Relaxed crystal structures

HgZn2Te2S (Cmc21), relaxed in r2SCAN+rVV10:
{"group": "Cmc2_1", "cell": {"a": 12.562, "b": 7.346, "c": 7.009}, "sites": [["Hg", "4a", 0, 0.1643, 0], ["Zn", "8b", 0.1534, 0.319, 0.4594], ["Te", "8b", 0.1731, 0.3443, 0.833], ["S", "4a", 0, 0.1701, 0.3667]]}

HgZn2Te2Se (Cmc21), relaxed in r2SCAN+rVV10:
{"group": "Cmc2_1", "cell": {"a": 12.799, "b": 7.457, "c": 7.094}, "sites": [["Hg", "4a", 0, 0.17, 0], ["Zn", "8b", 0.1597, 0.326, 0.4743], ["Te", "8b", 0.1744, 0.3439, 0.8449], ["Se", "4a", 0, 0.1744, 0.3769]]}

CdZn2Te2Se (Cmc21), relaxed in r2SCAN+rVV10:
{"group": "Cmc2_1", "cell": {"a": 12.782, "b": 7.459, "c": 7.083}, "sites": [["Cd", "4a", 0, 0.1585, 0], ["Zn", "8b", 0.1607, 0.328, 0.4748], ["Te", "8b", 0.1728, 0.3412, 0.8465], ["Se", "4a", 0, 0.1774, 0.3742]]}

MgZn2Te2Se (Cmc21), relaxed in r2SCAN+rVV10:
{"group": "Cmc2_1", "cell": {"a": 12.737, "b": 7.4, "c": 7.034}, "sites": [["Mg", "4a", 0, 0.1498, 0], ["Zn", "8b", 0.1606, 0.3274, 0.4711], ["Te", "8b", 0.1692, 0.3371, 0.846], ["Se", "4a", 0, 0.1722, 0.3645]]}
